Relaxed structures from a DFT study of interstitial O near the interface of amorphous Al2O3 on amorphous InGaZn4O7

They can include metastable forms and reference structures, such as a clean host or a free molecule. Learned potentials proposed many of the starting structures, and made any amorphous part.

A periodic cell (Al52Ga11In11O156Zn44, charge -2), relaxed in r2SCAN:
274
Lattice="11 0 0 0 11 0 0 0 25.5228" pbc="T T T"
Zn 3.547 4.429 0.067
O 8.478 7.7 0.193
Ga 6.471 0.62 0.351
O 5.508 4.309 0.383
Al 10.631 4.605 0.382
Zn 2.191 6.973 0.411
Zn 10.444 7.841 0.447
Zn 5.021 8.834 0.378
O 7.122 9.897 0.489
In 7.353 5.78 0.56
O 3.102 8.857 0.784
Zn 8.607 2.322 1.363
O 5.965 7.326 1.416
O 3.943 1.739 1.511
O 2.943 5.62 1.493
O 10.433 1.642 1.892
O 6.869 1.408 1.988
O 7.783 4.032 2.061
O 0.824 7.601 2.135
In 7.724 8.531 2.058
In 5.712 3.237 2.22
O 10.797 4.549 2.191
Zn 4.456 6.55 2.341
Zn 1.327 5.726 2.63
Zn 2.309 8.89 2.61
Zn 10.691 10.963 2.702
O 8.702 6.774 2.804
Ga 3.073 0.975 2.931
O 9.529 9.452 2.932
O 1.674 10.708 2.998
Zn 0.358 2.801 3.14
O 4.876 4.932 3.333
Zn 10.404 7.717 3.522
In 8.974 4.857 3.609
O 3.781 7.941 3.616
O 6.941 9.633 3.633
Zn 6.334 0.65 3.745
O 2.223 2.461 3.745
O 4.402 0.034 3.797
O 5.546 2.538 4.312
Zn 5.263 8.985 4.396
O 1.958 5.479 4.491
In 3.459 3.877 4.626
Ga 8.672 10.057 4.58
O 10.232 3.382 4.731
O 10.312 0.194 4.798
Zn 5.777 5.773 4.816
O 0.94 8.426 4.848
Zn 1.089 10.389 5.013
O 9.991 6.323 5.148
Zn 2.615 7.323 5.07
O 7.682 0.486 5.313
O 7.591 5.017 5.267
O 6.382 7.398 5.574
Zn 4.281 0.527 5.663
In 0.392 4.822 5.785
O 8.939 8.687 5.806
Zn 9.467 1.615 5.878
Ga 8.17 6.882 5.879
In 6.484 3.246 6.137
O 4.679 4.652 6.087
O 2.423 0.203 6.182
O 5.073 9.769 6.179
In 10.791 7.975 6.583
O 1.849 3.558 6.676
O 3.285 7.715 6.84
Zn 6.656 10.82 6.848
O 5.389 1.481 6.991
Zn 1.532 1.636 7.014
O 8.229 2.473 7.138
Zn 5.354 8.149 7.204
Zn 2.816 9.59 7.4
O 0.614 6.171 7.466
O 10.73 1.466 7.619
O 8.737 6.899 7.738
O 0.828 9.357 7.674
Zn 4.714 5.133 7.959
O 6.29 4.056 8.193
Zn 2.358 6.813 8.25
O 6.782 9.688 8.416
Zn 4.267 1.176 8.543
Zn 9.735 2.868 8.541
Ga 2.014 3.823 8.526
O 5.623 6.78 8.531
Zn 0.078 10.825 8.644
Zn 7.021 2.359 8.764
Zn 7.344 5.642 8.807
O 2.597 2.103 8.898
Zn 10.286 5.734 8.941
O 3.873 10.294 8.91
O 3.16 5.11 9.127
In 8.344 8.528 9.1
O 8.831 4.482 9.345
O 0.438 3.996 9.431
O 9.531 10.131 9.706
O 5.714 1.411 9.911
O 2.475 7.662 9.928
O 8.583 2.048 10.073
Zn 5.722 10.245 10.067
O 10.497 7.111 10.288
O 1.19 10.965 10.277
O 7.563 7.104 10.413
Zn 5.55 7.285 10.392
In 2.872 9.604 10.673
Ga 8.582 0.375 10.82
In 2.173 1.697 10.981
Ga 8.449 3.687 11.099
Ga 1.135 7.241 11.083
Zn 3.501 5.119 11.201
O 4.802 8.852 11.25
Ga 5.435 2.475 11.378
O 6.629 3.906 11.354
Zn 0.433 4.403 11.381
Zn 10.802 9.962 11.404
O 7.185 10.39 11.368
O 3.735 3.193 11.52
Zn 9.011 6.949 11.717
O 3.528 0.311 11.795
O 9.627 4.933 11.857
O 4.97 6.144 11.947
O 1.221 8.804 12.046
O 1.74 5.748 12.084
O 9.804 0.419 12.182
O 0.746 2.66 12.163
O 9.419 8.643 12.652
Zn 6.495 5.303 12.781
O 8.476 2.64 12.891
Zn 4.751 7.852 12.979
Zn 7.751 9.571 13.021
O 5.658 1.621 13.121
Ga 10.203 1.977 13.124
Al 4.146 0.523 13.403
O 8.025 6.232 13.62
Zn 0.032 8.562 13.691
Zn 9.694 5.29 13.811
O 3.043 7.522 13.909
Ga 7.131 2.41 14.12
Zn 1.584 2.689 14.148
Zn 4.328 3.244 14.055
Al 2.045 6.055 14.052
O 6.358 8.32 14.099
O 3.199 1.65 14.259
O 6.196 4.061 14.334
O 2.75 4.41 14.255
O 0.264 6.666 14.265
O 4.245 9.981 14.33
O 0.209 1.252 14.426
O 10.568 3.74 14.4
O 7.225 10.627 14.611
O 1.254 9.621 14.803
Al 7.58 7.311 14.981
Al 2.873 8.925 14.96
Al 5.798 9.758 15.266
Al 0.387 10.982 15.54
O 7.809 1.874 15.772
O 9.044 7.828 15.857
O 9.733 10.416 15.948
Al 8.142 0.166 15.988
O 4.356 5.654 16.04
O 1.865 5.983 16.029
Al 10.787 3.755 16.124
Al 5.913 4.754 16.062
Al 0.242 6.699 16.097
O 4.606 3.201 16.157
Al 2.994 4.379 16.177
O 6.816 6.357 16.221
O 1.517 3.214 16.273
O 5.342 0.145 16.562
O 10.134 5.41 16.596
O 3.186 8.463 16.615
O 6.357 8.874 16.699
O 0.969 0.471 17.043
O 7.415 4.134 16.964
Al 9.759 8.963 16.972
Al 4.853 1.756 17.145
O 0.366 8.2 17.078
O 9.869 2.837 17.239
Al 3.499 6.434 17.442
Al 1.643 1.943 17.549
Al 7.972 2.518 17.544
Al 8.564 5.348 17.538
O 7.747 10.981 17.727
Al 6.414 7.43 17.801
Al 1.957 8.696 17.893
O 3.307 1.507 17.982
O 3.089 4.661 17.969
Al 6.084 10.222 17.997
O 6.184 2.313 18.233
O 5.023 6.519 18.451
O 7.771 6.559 18.562
O 2.406 7.177 18.622
O 9.526 9.436 18.663
O 1.107 2.876 18.937
O 2.258 10.068 18.937
O 8.803 1.874 19.095
Al 10.22 3.049 19.113
O 9.186 4.547 19.067
O 6 8.783 19.076
Al 8.961 0.117 19.269
O 5.114 0.113 19.35
Al 3.352 0.391 19.388
Al 2.554 4.115 19.55
Al 5.758 2.997 19.798
O 6.477 4.6 20.049
O 1.158 5.242 20.067
Al 8.224 5.601 20.148
Al 5.224 5.841 20.08
Al 10.056 8.507 20.056
O 3.947 2.949 20.169
O 0.781 8.422 20.186
O 10.697 0.245 20.293
Al 2.036 6.916 20.341
O 9.395 6.984 20.392
Al 1.216 10.163 20.537
O 3.614 5.44 20.632
Al 5.078 8.543 20.572
O 7.772 10.743 20.554
Al 6.136 0.246 20.899
O 10.521 3.036 20.932
O 3.365 8.196 20.949
O 2.484 0.412 20.958
O 5.912 1.952 21.223
O 5.913 7.063 21.168
Al 0.582 4.34 21.449
O 9.525 9.145 21.627
Al 10.668 1.446 21.695
O 5.31 9.892 21.653
Al 4.279 2.496 21.953
O 8.451 5.561 21.963
O 2.188 3.717 22.068
O 1.863 6.564 22.125
Al 9.062 7.292 22.138
Al 8.425 10.451 22.262
O 9.168 1.077 22.492
Al 3.341 5.211 22.535
O 0.924 10.064 22.454
Al 3.038 7.938 22.739
Al 2.268 0.31 22.85
O 4.745 3.945 22.881
O 3.957 1.065 22.97
O 0.936 1.671 22.986
O 10.812 4.791 22.987
O 7.664 7.859 23.007
O 6.874 0.13 23.081
O 4.265 6.696 23.136
Al 6.041 7.045 23.085
O 7.743 3.357 23.23
O 10.463 7.438 23.242
Al 8.951 4.613 23.341
Al 10.622 9.235 23.412
O 3.316 9.639 23.407
Al 5.069 10.366 23.403
Al 7.875 1.653 23.695
Al 0.842 6.311 23.661
Al 1.617 3.285 23.837
O 9.016 9.856 23.895
Al 6.128 3.855 24.099
O 2.282 5.078 24.102
O 6.616 5.639 24.071
O 5.788 8.691 24.121
O 1.957 7.775 24.205
Al 7.678 8.879 24.532
O 6.349 2.1 24.744
O 3.051 2.78 24.759
O 2.095 0.295 24.91
Al 2.097 9.489 24.918
O 9.045 4.793 25.144
O 0.286 9.414 25.133
O 8.87 1.448 25.187
O 0.422 3.226 25.185
O 4.836 10.947 25.194
Al 3.569 1.239 25.323
Zn 10.828 1.359 25.269
O 0.336 6.147 25.445

A periodic cell (Al52Ga11In11O156Zn44, charge +1, net moment 1 μB), relaxed in r2SCAN:
274
Lattice="11 0 0 0 11 0 0 0 25.5228" pbc="T T T"
Al 3.664 1.376 0.037
Zn 3.409 4.464 0.085
Zn 0.573 1.348 0.222
O 8.515 7.689 0.184
Al 10.67 4.586 0.353
Zn 2.201 7.048 0.443
Zn 10.484 7.894 0.389
Zn 5.095 8.68 0.398
Ga 6.673 0.535 0.487
O 5.351 4.325 0.625
In 7.449 5.751 0.576
O 7.017 9.744 0.591
O 3.211 8.881 0.804
Zn 8.608 2.362 1.395
O 2.933 5.663 1.508
O 6.008 7.197 1.452
O 3.986 1.873 1.715
O 10.429 1.601 1.841
O 6.89 1.393 2.114
O 7.75 4.039 2.078
O 0.861 7.649 2.08
In 7.744 8.445 2.124
O 10.824 4.5 2.154
Zn 4.465 6.502 2.413
In 5.698 3.185 2.451
Zn 1.298 5.746 2.624
Zn 2.363 8.925 2.638
O 8.794 6.71 2.712
Zn 10.716 10.941 2.797
O 9.524 9.431 2.959
Ga 3.058 0.976 3.052
O 1.674 10.708 3.06
Zn 0.325 2.806 3.18
O 4.809 4.891 3.452
Zn 10.449 7.711 3.506
O 3.79 7.92 3.642
In 8.94 4.858 3.653
O 6.951 9.58 3.684
Zn 6.353 0.571 3.816
O 2.164 2.458 3.812
O 4.41 10.989 3.829
Zn 5.25 8.964 4.447
O 5.534 2.439 4.455
O 1.887 5.51 4.5
Ga 8.678 10.019 4.615
O 10.182 3.382 4.726
O 10.309 0.189 4.811
In 3.328 3.904 4.752
O 0.914 8.393 4.831
Zn 5.693 5.783 4.929
Zn 2.596 7.336 5.094
O 9.929 6.314 5.155
Zn 1.062 10.35 5.188
O 7.533 5.027 5.283
O 7.705 0.445 5.376
O 6.346 7.406 5.643
Zn 4.355 0.606 5.681
In 0.329 4.837 5.808
Zn 9.445 1.577 5.923
Ga 8.133 6.876 5.948
O 8.916 8.671 5.851
O 2.496 0.279 6.164
In 6.477 3.257 6.185
O 4.64 4.613 6.165
O 5.068 9.793 6.21
In 10.767 7.971 6.595
O 1.834 3.596 6.656
O 3.316 7.758 6.851
Zn 6.672 10.799 6.913
Zn 1.539 1.654 7.012
O 5.45 1.463 7.085
O 8.22 2.481 7.155
Zn 5.38 8.206 7.292
O 0.817 9.531 7.427
Zn 2.85 9.643 7.391
O 0.605 6.204 7.463
O 10.721 1.502 7.577
O 8.717 6.889 7.777
Zn 4.7 5.09 8.034
O 6.3 4.053 8.234
Zn 2.379 6.809 8.228
O 6.713 9.541 8.403
Ga 1.996 3.838 8.524
O 5.603 6.75 8.54
Zn 4.25 1.188 8.589
Zn 9.745 2.885 8.56
Zn 0.072 10.848 8.616
Zn 7.01 2.331 8.782
O 2.572 2.113 8.871
Zn 7.327 5.638 8.873
Zn 10.257 5.75 8.947
O 3.875 10.297 8.932
O 3.125 5.13 9.139
In 8.36 8.506 9.197
O 8.814 4.483 9.346
O 0.405 4.013 9.396
O 9.523 10.163 9.642
O 5.716 1.386 9.937
O 2.366 7.734 9.857
O 8.571 2.048 10.053
Zn 5.686 10.221 10.073
O 10.415 7.175 10.25
O 1.171 10.973 10.24
O 7.519 7.058 10.435
Zn 5.513 7.263 10.407
In 2.843 9.606 10.696
Ga 8.572 0.378 10.795
In 2.152 1.697 10.975
Ga 1.067 7.272 11.045
Ga 8.424 3.678 11.108
Zn 3.456 5.104 11.246
O 4.775 8.837 11.244
O 6.601 3.916 11.323
O 7.221 10.284 11.268
Ga 5.417 2.481 11.383
Zn 0.41 4.398 11.364
Zn 10.789 9.998 11.402
O 3.709 3.182 11.473
O 3.499 0.31 11.798
O 9.61 4.937 11.829
Zn 8.975 6.94 11.753
O 4.937 6.138 11.942
O 1.692 5.774 12.022
O 1.191 8.822 12.029
O 0.723 2.663 12.137
O 9.767 0.429 12.17
O 9.403 8.664 12.618
Zn 6.473 5.302 12.765
O 8.447 2.635 12.853
Zn 4.743 7.838 12.994
Zn 7.741 9.579 13.005
O 5.648 1.614 13.102
Ga 10.183 1.992 13.125
Al 4.133 0.524 13.403
O 8.01 6.235 13.588
Zn 0.007 8.587 13.68
Zn 9.666 5.265 13.787
O 3.002 7.527 13.844
Al 1.988 6.069 13.998
Ga 7.115 2.417 14.1
Zn 1.581 2.675 14.129
Zn 4.319 3.259 14.064
O 6.357 8.32 14.086
O 2.726 4.424 14.182
O 0.195 6.667 14.178
O 3.207 1.658 14.272
O 6.191 4.069 14.313
O 4.236 9.97 14.314
O 0.224 1.219 14.374
O 10.508 3.696 14.372
O 7.213 10.641 14.573
O 1.243 9.608 14.819
Al 2.862 8.905 14.924
Al 7.587 7.308 14.96
Al 5.798 9.758 15.242
Al 0.371 10.984 15.533
O 7.805 1.885 15.741
O 9.085 7.8 15.812
O 1.786 5.997 15.924
O 9.715 10.404 15.927
Al 8.135 0.176 15.953
Al 5.895 4.773 16.044
O 4.343 5.699 15.968
Al 0.15 6.715 16.014
O 4.597 3.247 16.136
Al 10.753 3.755 16.094
Al 2.944 4.455 16.103
O 1.493 3.244 16.221
O 6.827 6.367 16.211
O 5.338 0.149 16.532
O 10.097 5.397 16.556
O 3.198 8.397 16.569
O 6.41 8.897 16.679
O 0.903 0.521 17.039
O 7.393 4.141 16.97
Al 9.74 8.956 16.956
Al 4.841 1.777 17.081
O 0.34 8.181 17.052
O 9.848 2.843 17.23
Al 3.538 6.499 17.388
Al 1.621 1.984 17.497
Al 7.957 2.512 17.517
Al 8.553 5.346 17.529
O 7.747 0.025 17.705
Al 6.443 7.45 17.781
Al 1.931 8.641 17.812
O 3.287 1.516 17.904
O 3.053 4.744 17.879
Al 6.095 10.24 17.963
O 6.164 2.319 18.188
O 5.051 6.53 18.406
O 7.802 6.59 18.552
O 2.443 7.193 18.612
O 9.474 9.414 18.654
O 2.227 10.028 18.82
O 1.098 2.936 18.888
O 8.784 1.894 19.097
Al 10.202 3.053 19.091
O 9.188 4.562 19.082
O 5.986 8.807 19.057
Al 8.949 0.131 19.231
Al 3.335 0.336 19.228
O 5.092 0.113 19.308
Al 2.504 4.183 19.422
Al 5.735 3.09 19.701
O 3.925 3.11 20.03
Al 10.014 8.489 20.047
O 6.468 4.679 20.051
O 1.155 5.275 20.063
Al 8.207 5.61 20.143
Al 5.209 5.926 20.061
O 0.742 8.396 20.131
O 10.694 0.228 20.229
Al 2.048 6.954 20.323
Al 1.202 10.127 20.403
O 9.352 6.979 20.459
O 7.757 10.789 20.546
O 3.577 5.597 20.606
Al 5.051 8.647 20.561
Al 6.106 0.343 20.842
O 2.46 0.424 20.778
O 10.56 2.994 20.933
O 3.319 8.351 20.973
O 5.855 2.054 21.126
O 5.868 7.154 21.174
Al 0.617 4.315 21.404
O 9.529 9.159 21.639
Al 10.78 1.386 21.652
O 5.316 9.985 21.664
Al 4.161 2.63 21.787
O 2.247 3.713 22.03
O 8.409 5.533 22.025
O 1.85 6.645 22.132
Al 9.045 7.283 22.188
Al 8.403 10.439 22.217
O 0.957 10.069 22.347
O 9.296 1.034 22.513
Al 3.312 5.343 22.477
Al 2.362 0.31 22.579
O 4.736 4.093 22.676
Al 2.984 8.073 22.749
O 3.953 1.161 22.782
O 1.086 1.613 22.941
O 6.865 0.313 23.008
O 10.855 4.777 22.951
O 7.639 7.895 23.017
O 4.219 6.829 23.144
Al 5.975 7.2 23.068
O 7.717 3.304 23.205
Al 9.056 4.539 23.295
O 10.454 7.478 23.283
Al 10.624 9.304 23.366
Al 5.086 10.571 23.388
Al 7.994 1.603 23.547
O 3.268 9.847 23.488
Al 6.18 4.133 23.668
Al 0.857 6.355 23.661
Al 1.666 3.255 23.773
O 8.961 9.899 23.898
O 2.286 5.089 24.056
O 6.503 5.783 24.134
O 5.768 8.844 24.106
O 1.963 7.863 24.242
Al 7.687 8.864 24.562
O 3.069 2.786 24.775
Al 2.134 9.592 25.013
O 5.059 0.377 25.096
O 0.429 3.178 25.127
O 9.067 4.706 25.097
O 0.307 9.538 25.082
O 8.114 1.438 25.274
O 5.958 3.29 25.256
O 0.345 6.143 25.428
O 2.198 0.352 25.501

A periodic cell (Al52Ga11In11O156Zn44, charge -2), relaxed in r2SCAN:
274
Lattice="11 0 0 0 11 0 0 0 25.5228" pbc="T T T"
Zn 0.705 1.391 0.101
Zn 3.474 4.427 0.108
O 8.511 7.651 0.217
Ga 6.599 0.624 0.325
O 5.47 4.433 0.431
Al 10.6 4.616 0.379
Zn 2.203 6.986 0.408
Zn 5.083 8.893 0.436
Zn 10.469 7.863 0.497
O 7.095 9.801 0.53
In 7.309 5.766 0.57
O 3.136 8.843 0.794
Zn 8.652 2.297 1.346
O 5.979 7.31 1.445
O 4.033 1.81 1.452
O 2.915 5.633 1.514
O 10.534 1.609 1.771
O 6.883 1.394 2.026
O 7.793 3.999 2.059
O 0.822 7.615 2.145
In 7.731 8.494 2.091
In 5.693 3.197 2.191
O 10.791 4.527 2.182
Zn 4.463 6.526 2.336
Zn 1.3 5.733 2.636
Zn 2.334 8.894 2.612
Zn 10.7 10.937 2.673
Ga 3.126 0.991 2.818
O 8.719 6.775 2.87
O 9.532 9.449 2.929
O 1.696 10.733 2.926
Zn 0.37 2.795 3.141
O 4.9 4.917 3.332
In 8.962 4.837 3.614
Zn 10.415 7.72 3.551
O 3.787 7.925 3.617
O 4.398 0.018 3.744
Zn 6.337 0.623 3.733
O 2.245 2.458 3.671
O 6.951 9.613 3.663
O 5.486 2.515 4.343
Zn 5.253 8.985 4.395
O 1.957 5.468 4.487
In 3.477 3.861 4.598
Ga 8.678 10.056 4.582
O 10.239 3.367 4.711
O 10.325 0.217 4.752
Zn 5.778 5.779 4.819
O 0.959 8.448 4.839
Zn 1.116 10.419 4.965
Zn 2.623 7.307 5.069
O 10.007 6.315 5.175
O 7.689 0.482 5.32
O 7.592 5.01 5.272
Zn 4.289 0.575 5.602
O 6.396 7.399 5.587
In 0.398 4.816 5.789
O 8.969 8.687 5.806
Zn 9.46 1.611 5.876
Ga 8.186 6.881 5.881
In 6.467 3.248 6.139
O 4.665 4.663 6.082
O 2.435 0.226 6.15
O 5.033 9.782 6.17
In 10.823 7.984 6.585
O 1.836 3.547 6.678
O 3.292 7.707 6.837
Zn 6.63 10.821 6.84
O 5.385 1.477 6.994
Zn 1.525 1.625 7.019
O 8.224 2.481 7.134
Zn 5.367 8.156 7.203
Zn 2.858 9.605 7.354
O 0.622 6.174 7.474
O 10.719 1.455 7.612
O 8.729 6.897 7.744
O 0.863 9.363 7.675
Zn 4.701 5.14 7.952
O 6.275 4.056 8.192
Zn 2.363 6.826 8.255
O 6.759 9.669 8.398
Zn 4.257 1.179 8.539
Zn 9.727 2.867 8.538
Ga 2.003 3.824 8.525
O 5.613 6.781 8.535
Zn 0.08 10.816 8.64
Zn 7.012 2.361 8.759
Zn 7.332 5.642 8.804
O 2.587 2.103 8.901
Zn 10.275 5.739 8.934
O 3.87 10.297 8.909
O 3.151 5.107 9.129
In 8.33 8.526 9.098
O 8.82 4.484 9.345
O 0.424 3.991 9.43
O 9.522 10.13 9.696
O 5.706 1.414 9.91
O 2.476 7.654 9.942
O 8.574 2.05 10.071
Zn 5.708 10.244 10.058
O 10.489 7.11 10.29
O 1.177 10.968 10.28
O 7.551 7.106 10.416
Zn 5.537 7.286 10.394
In 2.86 9.606 10.664
Ga 8.572 0.373 10.811
In 2.162 1.7 10.983
Ga 8.437 3.691 11.096
Ga 1.126 7.24 11.087
Zn 3.488 5.123 11.197
O 4.79 8.856 11.252
Ga 5.424 2.478 11.376
O 6.619 3.908 11.357
Zn 0.418 4.405 11.378
Zn 10.79 9.961 11.401
O 7.176 10.383 11.355
O 3.725 3.197 11.53
Zn 9.001 6.951 11.715
O 3.515 0.313 11.792
O 9.613 4.936 11.859
O 4.956 6.146 11.951
O 1.206 8.805 12.047
O 1.726 5.747 12.09
O 9.788 0.416 12.179
O 0.73 2.662 12.163
O 9.401 8.644 12.655
Zn 6.483 5.307 12.781
O 8.463 2.644 12.895
Zn 4.733 7.855 12.978
Zn 7.731 9.573 13.018
O 5.646 1.622 13.12
Ga 10.187 1.975 13.119
Al 4.132 0.529 13.4
O 8.011 6.232 13.627
Zn 0.016 8.566 13.69
Zn 9.681 5.293 13.812
O 3.027 7.527 13.911
Zn 4.306 3.253 14.046
Ga 7.115 2.414 14.12
Al 2.028 6.06 14.055
O 6.339 8.319 14.105
Zn 1.563 2.696 14.153
O 3.181 1.657 14.253
O 6.175 4.063 14.336
O 2.73 4.416 14.265
O 0.249 6.672 14.273
O 4.23 9.989 14.329
O 0.188 1.259 14.43
O 10.561 3.749 14.406
O 7.207 10.625 14.614
O 1.234 9.63 14.801
Al 7.564 7.314 14.984
Al 2.854 8.935 14.956
Al 5.778 9.758 15.27
Al 0.37 10.99 15.544
O 7.785 1.876 15.776
O 9.024 7.836 15.865
Al 8.122 0.169 15.991
O 4.34 5.658 16.049
O 1.852 5.994 16.039
O 9.717 10.424 15.955
Al 10.768 3.76 16.13
Al 5.893 4.755 16.064
Al 0.227 6.705 16.104
O 4.582 3.204 16.16
Al 2.976 4.381 16.185
O 6.811 6.356 16.231
O 1.499 3.218 16.285
O 5.323 0.147 16.572
O 10.114 5.416 16.601
O 3.169 8.486 16.611
O 6.335 8.876 16.706
O 0.957 0.477 17.045
O 7.391 4.134 16.967
Al 9.741 8.97 16.976
Al 4.83 1.759 17.144
O 0.349 8.21 17.081
O 9.848 2.837 17.24
Al 3.473 6.438 17.445
Al 7.952 2.521 17.546
Al 8.533 5.36 17.53
Al 1.626 1.949 17.562
O 7.731 10.979 17.731
Al 6.395 7.436 17.807
Al 1.942 8.716 17.887
O 3.292 1.511 17.997
O 3.061 4.669 17.979
Al 6.068 10.228 18.006
O 6.161 2.312 18.235
O 5 6.529 18.452
O 7.752 6.569 18.573
O 2.389 7.199 18.62
O 9.511 9.436 18.672
O 1.079 2.884 18.948
O 2.236 10.081 18.945
O 8.783 1.873 19.097
Al 10.193 3.053 19.114
O 9.152 4.545 19.059
O 5.987 8.788 19.083
Al 8.945 0.117 19.272
O 5.107 0.115 19.375
Al 3.346 0.387 19.397
Al 2.507 4.137 19.565
Al 5.723 3.001 19.791
O 6.441 4.601 20.047
O 1.104 5.279 20.053
Al 8.197 5.599 20.144
Al 5.19 5.845 20.078
Al 10.041 8.495 20.058
O 3.915 2.973 20.175
O 0.764 8.435 20.195
O 10.692 0.26 20.311
Al 2.011 6.937 20.337
O 9.397 6.961 20.407
O 3.567 5.474 20.618
Al 5.056 8.543 20.571
Al 1.207 10.17 20.556
O 7.761 10.756 20.565
Al 6.123 0.252 20.938
O 10.476 3.051 20.938
O 2.507 0.401 20.98
O 3.342 8.22 20.951
O 5.877 1.968 21.232
O 5.893 7.062 21.165
Al 0.503 4.393 21.437
O 9.505 9.136 21.618
Al 10.674 1.464 21.706
O 5.299 9.878 21.668
Al 4.248 2.529 21.946
O 2.118 3.781 22.035
O 8.421 5.524 21.956
O 1.828 6.597 22.125
Al 9.068 7.275 22.148
Al 8.43 10.43 22.255
O 9.168 1.08 22.511
Al 3.283 5.251 22.521
O 0.915 10.08 22.477
Al 3.011 7.961 22.741
Al 2.263 0.336 22.866
O 4.658 3.995 22.865
O 6.838 0.164 23.025
O 3.908 1.15 23.039
O 0.966 1.694 22.951
O 10.756 4.806 23.002
O 7.67 7.822 23.019
O 4.238 6.715 23.125
Al 6.024 7.035 23.078
O 10.453 7.466 23.263
O 7.61 3.323 23.36
Al 8.832 4.613 23.383
O 3.318 9.663 23.417
Al 5.105 10.26 23.436
Al 10.629 9.258 23.466
Al 7.829 1.613 23.59
Al 0.815 6.333 23.676
Al 1.546 3.343 23.786
O 8.988 9.848 23.902
O 6.608 5.623 24.047
Al 5.977 3.884 24.144
O 2.237 5.112 24.094
O 5.801 8.644 24.122
O 1.945 7.803 24.214
Al 7.698 8.814 24.568
O 5.722 2.175 24.776
O 2.903 2.813 24.814
O 2.189 0.334 24.954
Al 2.139 9.514 24.95
Al 3.986 1.455 25.071
O 0.335 3.223 25.145
O 9.003 4.778 25.166
O 0.314 9.447 25.171
O 4.934 10.878 25.177
O 8.258 1.331 25.258
O 0.318 6.154 25.459
